Relaxed structures: P21/c La2Si2O7(001) on R-3m CdCN2(01-12)

2 cells of La2Si2O7(001) on 5 of CdCN2(01-12), with [100] along [01-1-1]; the film is strained by +1.0% and −2.8% in the plane and +0.6% along its normal. The learned potential PET-MAD placed the film on the substrate, for up to three pairs of terminations. DFT then relaxed up to 6 Å on each side of the interface, with the rest of the substrate held and the rest of the film rigid, and the same atoms of each slab alone.

The strained slab of P21/c La2Si2O7(001) alone (24 La, 84 O and 24 Si atoms), relaxed in r2SCAN+rVV10:
132
Lattice="0 5.2726 0 -17.6643 0 0 0 0 33.6" pbc="T T F"
O -11.553 4.423 6.646
O -2.721 4.422 6.646
La -10.578 2.583 7.517
La -1.746 2.583 7.517
O -12.324 1.43 7.79
O -3.492 1.43 7.789
O -14.036 4.647 7.845
O -5.204 4.647 7.846
Si -12.505 5.102 7.781
Si -3.673 5.101 7.78
O -15.283 2.013 9.037
O -6.452 2.013 9.037
O -9.557 0.974 9.12
O -0.725 0.975 9.121
La -15.827 4.921 9.084
La -6.995 4.921 9.084
O -11.732 4.527 9.184
O -2.9 4.528 9.184
O -9.281 3.692 9.303
O -0.448 3.692 9.302
Si -10.263 4.93 9.77
Si -1.431 4.93 9.77
Si -14.924 2.191 10.585
Si -6.092 2.191 10.585
O -13.365 2.098 11.049
O -4.533 2.098 11.049
O -15.611 3.573 11.111
O -6.779 3.573 11.111
O -15.769 0.973 11.303
O -6.937 0.973 11.303
La -9.14 2.208 11.39
La -0.308 2.209 11.39
O -10.204 5.101 11.367
O -1.371 5.1 11.367
Si -12.726 2.264 12.546
Si -3.894 2.264 12.546
O -11.141 2.554 12.485
O -2.308 2.554 12.485
La -15.35 4.853 13.255
La -6.518 4.853 13.255
O -13.355 3.503 13.379
O -4.523 3.503 13.379
O -12.985 0.936 13.457
O -4.153 0.936 13.457
O -17.388 3.447 13.547
O -8.556 3.447 13.547
O -8.92 0.886 13.588
O -0.088 0.886 13.588
La -10.948 4.82 13.729
La -2.116 4.82 13.729
Si -17.124 2.112 14.437
Si -8.292 2.112 14.437
O -15.556 1.761 14.511
O -6.723 1.761 14.511
La -13.584 2.186 15.611
La -4.752 2.186 15.611
O -14.643 4.499 15.581
O -5.811 4.499 15.581
O -11.359 3.469 15.755
O -2.527 3.469 15.755
O -8.933 2.257 15.926
O -0.101 2.257 15.926
O -11.247 0.906 15.958
O -2.414 0.906 15.958
Si -10.476 2.256 16.421
Si -1.644 2.256 16.421
Si -14.775 4.718 17.173
Si -5.942 4.718 17.173
O -14.007 0.797 17.635
O -5.175 0.797 17.635
O -16.319 4.712 17.666
O -7.487 4.712 17.666
O -13.888 3.508 17.84
O -5.056 3.508 17.84
O -10.607 2.47 18.013
O -1.775 2.47 18.013
La -11.667 4.793 17.987
La -2.834 4.793 17.987
O -9.697 5.202 19.093
O -0.864 5.202 19.093
Si -16.958 4.857 19.157
Si -8.126 4.857 19.157
La -14.305 2.156 19.865
La -5.473 2.156 19.865
O -16.332 0.813 20.003
O -7.5 0.813 20.003
O -16.686 3.525 20.049
O -7.854 3.525 20.049
O -12.268 0.762 20.137
O -3.435 0.762 20.137
O -11.894 3.468 20.216
O -3.062 3.468 20.216
La -9.897 2.122 20.338
La -1.065 2.122 20.338
Si -12.538 4.704 21.035
Si -3.706 4.704 21.035
O -14.117 4.429 21.076
O -5.285 4.429 21.076
O -15.014 1.903 22.228
O -6.182 1.903 22.228
La -16.105 4.749 22.217
La -7.273 4.749 22.217
O -9.48 0.72 22.279
O -0.648 0.72 22.279
O -9.65 3.395 22.461
O -0.817 3.395 22.461
O -11.895 4.873 22.525
O -3.062 4.873 22.525
Si -10.335 4.774 22.989
Si -1.503 4.774 22.989
Si -15.006 2.047 23.828
Si -6.174 2.047 23.828
O -16.027 3.259 24.285
O -7.195 3.259 24.285
O -15.683 0.702 24.433
O -6.85 0.702 24.433
La -9.443 2.044 24.505
La -0.611 2.044 24.505
O -13.58 2.529 24.474
O -4.748 2.529 24.474
O -9.989 4.941 24.536
O -1.157 4.941 24.536
O -11.229 2.315 25.724
O -2.397 2.315 25.724
O -12.97 0.301 25.795
O -4.138 0.301 25.795
Si -12.762 1.897 25.85
Si -3.93 1.897 25.85
La -14.678 4.365 26.052
La -5.846 4.365 26.052
O -13.669 2.591 27
O -4.837 2.591 27

The interface (35 C, 35 Cd, 24 La, 70 N, 84 O and 24 Si atoms), relaxed in r2SCAN+rVV10:
272
Lattice="0 5.2726 0 -17.6643 0 0 0 0 53.76" pbc="T T F"
N -15.895 1.879 6.78
N -12.362 1.879 6.78
N -8.829 1.879 6.78
N -5.296 1.879 6.78
N -1.763 1.879 6.78
C -15.895 0.704 7.092
C -12.362 0.704 7.092
C -8.829 0.704 7.092
C -5.297 0.704 7.092
C -1.764 0.704 7.092
Cd -17.661 3.27 7.179
Cd -14.128 3.27 7.179
Cd -10.595 3.27 7.179
Cd -7.062 3.27 7.179
Cd -3.53 3.27 7.179
N -15.896 4.783 7.429
N -12.363 4.783 7.429
N -8.83 4.783 7.429
N -5.297 4.783 7.429
N -1.764 4.783 7.429
N -14.133 3.132 9.531
N -10.6 3.132 9.531
N -7.067 3.132 9.531
N -3.534 3.132 9.531
N -0.001 3.132 9.531
C -14.132 1.978 9.939
C -10.599 1.978 9.939
C -7.066 1.978 9.939
C -3.533 1.978 9.939
C 0 1.978 9.939
Cd -15.899 4.621 9.868
Cd -12.366 4.621 9.868
Cd -8.833 4.621 9.868
Cd -5.3 4.621 9.868
Cd -1.768 4.621 9.868
N -14.131 0.822 10.346
N -10.598 0.822 10.346
N -7.065 0.822 10.346
N -3.532 0.822 10.346
N 0.001 0.822 10.346
N -15.898 4.309 12.229
N -12.365 4.309 12.229
N -8.832 4.309 12.229
N -5.299 4.309 12.229
N -1.766 4.309 12.229
Cd -14.132 0.538 12.704
Cd -10.599 0.538 12.704
Cd -7.066 0.538 12.704
Cd -3.533 0.538 12.704
Cd 0 0.538 12.704
C -15.898 3.175 12.704
C -12.365 3.175 12.704
C -8.832 3.175 12.704
C -5.299 3.175 12.704
C -1.766 3.175 12.704
N -15.898 2.04 13.18
N -12.365 2.04 13.18
N -8.832 2.04 13.18
N -5.299 2.04 13.18
N -1.766 2.04 13.18
N -14.132 0.22 15.05
N -10.599 0.22 15.05
N -7.066 0.22 15.05
N -3.533 0.22 15.05
N 0 0.22 15.05
Cd -15.898 1.722 15.526
Cd -12.365 1.722 15.526
Cd -8.832 1.722 15.526
Cd -5.299 1.722 15.526
Cd -1.766 1.722 15.526
C -14.132 4.358 15.526
C -10.599 4.358 15.526
C -7.066 4.358 15.526
C -3.533 4.358 15.526
C 0 4.358 15.526
N -14.132 3.224 16.002
N -10.599 3.224 16.002
N -7.066 3.224 16.002
N -3.533 3.224 16.002
N 0 3.224 16.002
N -15.898 1.403 17.871
N -12.365 1.403 17.871
N -8.832 1.403 17.871
N -5.299 1.403 17.871
N -1.766 1.403 17.871
C -15.898 0.269 18.347
C -12.365 0.269 18.347
C -8.832 0.269 18.347
C -5.299 0.269 18.347
C -1.766 0.269 18.347
Cd -14.132 2.905 18.347
Cd -10.599 2.905 18.347
Cd -7.066 2.905 18.347
Cd -3.533 2.905 18.347
Cd 0 2.905 18.347
N -15.898 4.407 18.823
N -12.365 4.407 18.823
N -8.832 4.407 18.823
N -5.299 4.407 18.823
N -1.766 4.407 18.823
N -14.129 2.571 20.684
N -10.59 2.611 20.697
N -7.04 2.616 20.693
N -3.537 2.646 20.721
N -0.004 2.613 20.717
C -14.064 1.433 21.139
C -10.627 1.447 21.075
C -3.538 1.492 21.131
Cd -12.377 4.022 21.128
Cd -8.754 4.136 21.128
C -7.043 1.482 21.183
C -0.01 1.475 21.18
Cd -15.886 4.119 21.171
Cd -5.341 4.117 21.234
Cd -1.755 4.125 21.167
N -10.653 0.279 21.447
N -3.537 0.335 21.542
N -14.008 0.298 21.598
N -0.015 0.337 21.64
N -7.049 0.366 21.675
N -8.842 3.923 23.437
N -15.766 3.889 23.477
N -1.814 3.919 23.588
Cd -10.633 0.006 23.68
N -12.349 3.701 23.693
N -5.331 3.885 23.67
Cd -3.618 0.153 23.826
C -15.742 2.689 23.803
C -8.972 2.751 23.798
Cd -14.057 0.074 23.943
Cd -17.519 0.03 23.99
C -5.327 2.699 24.037
C -1.867 2.764 24.003
N -15.734 1.518 24.089
N -9.084 1.601 24.174
C -12.274 2.572 24.181
Cd -7.128 0.103 24.292
N -5.33 1.532 24.383
N -1.899 1.615 24.442
N -12.2 1.443 24.675
O -8.18 5.207 26.23
O -17.277 5.252 26.169
La -9.962 1.478 26.698
La -1.176 1.55 26.901
O -17.023 2.711 27.032
O -8.2 2.648 27.096
Si -17.428 4.205 27.395
Si -8.551 4.167 27.408
O -10.222 4.344 27.486
O -1.416 4.275 27.677
O -16.652 4.752 28.714
O -2.503 1.646 28.835
O -11.195 1.659 28.768
O -7.92 4.646 28.831
La -12.238 4.403 28.965
La -3.488 4.398 29.013
O -14.149 0.483 29.093
O -5.412 0.466 29.114
O -14.393 3.276 29.317
O -5.599 3.262 29.357
Si -15.255 4.634 29.549
Si -6.488 4.604 29.599
Si -11.051 1.75 30.386
Si -2.284 1.749 30.443
O -9.508 1.742 30.874
O -0.726 1.728 30.878
O -11.841 3.076 30.899
O -11.884 0.487 30.995
O -3.114 0.489 31.046
O -3.044 3.087 30.95
O -15.51 4.887 31.134
La -14.242 1.79 31.177
La -5.446 1.774 31.203
O -6.704 4.865 31.186
Si -8.928 1.885 32.401
Si -0.101 1.885 32.393
O -16.195 2.219 32.363
O -7.357 2.208 32.413
La -11.588 4.468 33.083
La -2.756 4.468 33.083
O -9.593 3.119 33.206
O -0.761 3.119 33.206
O -9.223 0.551 33.285
O -0.391 0.551 33.285
O -13.99 0.502 33.415
O -5.157 0.502 33.415
O -13.626 3.062 33.374
O -4.794 3.062 33.374
La -16.018 4.436 33.557
La -7.186 4.436 33.557
O -11.793 1.376 34.338
O -2.961 1.376 34.338
Si -13.362 1.728 34.264
Si -4.529 1.728 34.264
La -9.822 1.801 35.438
La -0.99 1.801 35.438
O -10.881 4.115 35.408
O -2.049 4.115 35.408
O -16.429 3.084 35.582
O -7.597 3.084 35.582
O -16.317 0.521 35.785
O -7.484 0.521 35.785
O -14.003 1.872 35.753
O -5.171 1.872 35.753
Si -15.546 1.871 36.248
Si -6.714 1.871 36.248
Si -11.012 4.333 37
Si -2.18 4.333 37
O -10.245 0.412 37.462
O -1.413 0.412 37.462
O -12.557 4.327 37.493
O -3.724 4.327 37.493
O -10.126 3.123 37.667
O -1.294 3.123 37.667
O -15.677 2.086 37.84
O -6.845 2.086 37.84
La -16.736 4.409 37.814
La -7.904 4.409 37.814
O -14.767 4.818 38.92
O -5.934 4.818 38.92
Si -13.196 4.472 38.984
Si -4.364 4.472 38.984
La -10.543 1.771 39.692
La -1.711 1.771 39.692
O -12.57 0.429 39.83
O -3.737 0.429 39.83
O -12.923 3.14 39.876
O -4.091 3.14 39.876
O -17.337 0.378 39.964
O -8.505 0.378 39.964
O -16.964 3.083 40.043
O -8.131 3.083 40.043
La -14.967 1.737 40.165
La -6.135 1.737 40.165
O -10.355 4.045 40.903
O -1.523 4.045 40.903
Si -17.608 4.319 40.862
Si -8.776 4.319 40.862
O -11.04 1.385 42.08
O -2.208 1.385 42.08
La -12.281 4.434 42.079
La -3.449 4.434 42.079
O -14.632 0.46 42.226
O -5.8 0.46 42.226
O -14.68 3.15 42.315
O -5.847 3.15 42.315
O -17.002 4.478 42.369
O -8.169 4.478 42.369
Si -15.458 4.471 42.839
Si -6.626 4.471 42.839
Si -11.249 1.615 43.679
Si -2.417 1.615 43.679
O -12.127 2.961 43.926
O -3.295 2.961 43.926
O -12.331 0.472 44.139
O -3.499 0.472 44.139
La -14.258 1.816 44.251
La -5.426 1.816 44.251
O -9.824 1.538 44.456
O -0.992 1.538 44.456
O -15.294 4.572 44.451
O -6.462 4.572 44.451
O -16.232 1.89 45.599
O -7.399 1.89 45.599
Si -9.063 1.954 45.837
Si -0.23 1.954 45.837
O -9.414 3.454 46.251
O -0.582 3.454 46.251
La -16.516 4.667 46.479
La -7.684 4.667 46.479
O -9.236 0.84 46.982
O -0.404 0.84 46.982

The strained slab of P21/c La2Si2O7(001) alone (24 La, 84 O and 24 Si atoms), relaxed in r2SCAN+rVV10:
132
Lattice="0 5.2726 0 -17.6643 0 0 0 0 34.56" pbc="T T F"
O -17.256 0.143 6.908
O -8.425 0.138 6.907
La -9.957 1.604 7.443
La -1.124 1.609 7.443
O -17.04 2.816 7.63
O -8.21 2.812 7.636
Si -17.439 4.303 8.054
Si -8.608 4.3 8.056
O -10.274 4.338 8.277
O -1.442 4.336 8.272
O -16.702 4.724 9.447
O -7.868 4.724 9.447
O -11.204 1.68 9.463
O -2.369 1.679 9.463
La -12.262 4.439 9.674
La -3.428 4.44 9.673
O -14.191 0.508 9.772
O -5.357 0.508 9.772
O -14.405 3.301 10.016
O -5.57 3.301 10.015
Si -15.284 4.651 10.243
Si -6.449 4.651 10.243
Si -11.043 1.782 11.079
Si -2.21 1.782 11.079
O -9.496 1.768 11.549
O -0.662 1.768 11.549
O -11.826 3.108 11.592
O -2.993 3.108 11.591
O -11.883 0.524 11.685
O -3.049 0.524 11.686
O -15.513 4.916 11.831
O -6.678 4.915 11.831
La -14.235 1.81 11.86
La -5.402 1.811 11.86
Si -8.898 1.918 13.069
Si -0.065 1.918 13.07
O -16.159 2.248 13.067
O -7.327 2.248 13.066
La -11.557 4.501 13.753
La -2.725 4.501 13.753
O -9.562 3.151 13.876
O -0.73 3.151 13.876
O -9.193 0.584 13.955
O -0.36 0.584 13.955
O -13.595 3.095 14.044
O -4.763 3.095 14.044
O -13.959 0.535 14.085
O -5.127 0.535 14.085
La -15.988 4.469 14.227
La -7.155 4.469 14.227
Si -13.331 1.76 14.934
Si -4.499 1.76 14.934
O -11.763 1.409 15.009
O -2.93 1.409 15.009
La -9.791 1.834 16.108
La -0.959 1.834 16.108
O -10.85 4.148 16.078
O -2.018 4.148 16.078
O -16.398 3.117 16.252
O -7.566 3.117 16.252
O -13.972 1.905 16.424
O -5.14 1.905 16.424
O -16.286 0.554 16.456
O -7.454 0.554 16.456
Si -15.515 1.904 16.918
Si -6.683 1.904 16.918
Si -10.982 4.366 17.67
Si -2.15 4.366 17.67
O -10.214 0.445 18.133
O -1.382 0.445 18.133
O -12.526 4.36 18.164
O -3.694 4.36 18.164
O -10.095 3.156 18.337
O -1.263 3.156 18.337
O -15.646 2.119 18.51
O -6.814 2.119 18.51
La -16.706 4.441 18.484
La -7.874 4.441 18.484
O -14.736 4.851 19.59
O -5.904 4.851 19.59
Si -13.165 4.505 19.654
Si -4.333 4.505 19.654
La -10.512 1.804 20.362
La -1.68 1.804 20.362
O -12.539 0.462 20.5
O -3.707 0.462 20.5
O -12.893 3.173 20.546
O -4.061 3.173 20.546
O -17.307 0.41 20.635
O -8.475 0.41 20.635
O -16.933 3.116 20.713
O -8.101 3.116 20.713
La -14.937 1.77 20.835
La -6.105 1.77 20.835
Si -17.578 4.352 21.533
Si -8.745 4.352 21.533
O -10.325 4.077 21.573
O -1.493 4.077 21.573
La -12.251 4.467 22.75
La -3.418 4.467 22.75
O -11.01 1.417 22.751
O -2.178 1.417 22.751
O -14.602 0.493 22.897
O -5.77 0.493 22.897
O -14.649 3.183 22.985
O -5.817 3.183 22.985
O -16.971 4.51 23.039
O -8.139 4.51 23.039
Si -15.427 4.503 23.509
Si -6.595 4.503 23.509
Si -11.219 1.648 24.35
Si -2.387 1.648 24.35
O -12.096 2.994 24.597
O -3.264 2.994 24.597
O -12.301 0.504 24.809
O -3.469 0.504 24.809
La -14.227 1.848 24.921
La -5.395 1.848 24.921
O -9.793 1.571 25.126
O -0.961 1.571 25.126
O -15.264 4.605 25.122
O -6.432 4.605 25.122
O -16.201 1.923 26.269
O -7.369 1.923 26.269
Si -9.032 1.987 26.507
Si -0.2 1.987 26.507
O -9.383 3.487 26.921
O -0.551 3.487 26.921
La -16.485 4.7 27.15
La -7.653 4.7 27.15
O -9.206 0.872 27.653
O -0.374 0.872 27.653
